Relaxed crystal structures

PaSc3 (P-6m2), relaxed in PBEsol:
{"group": "P-6m2", "cell": {"a": 3.19, "c": 10.564}, "sites": [["Pa", "1a", 0, 0, 0], ["Sc", "1b", 0, 0, 0.5], ["Sc", "2h", "1/3", "2/3", 0.25]]}
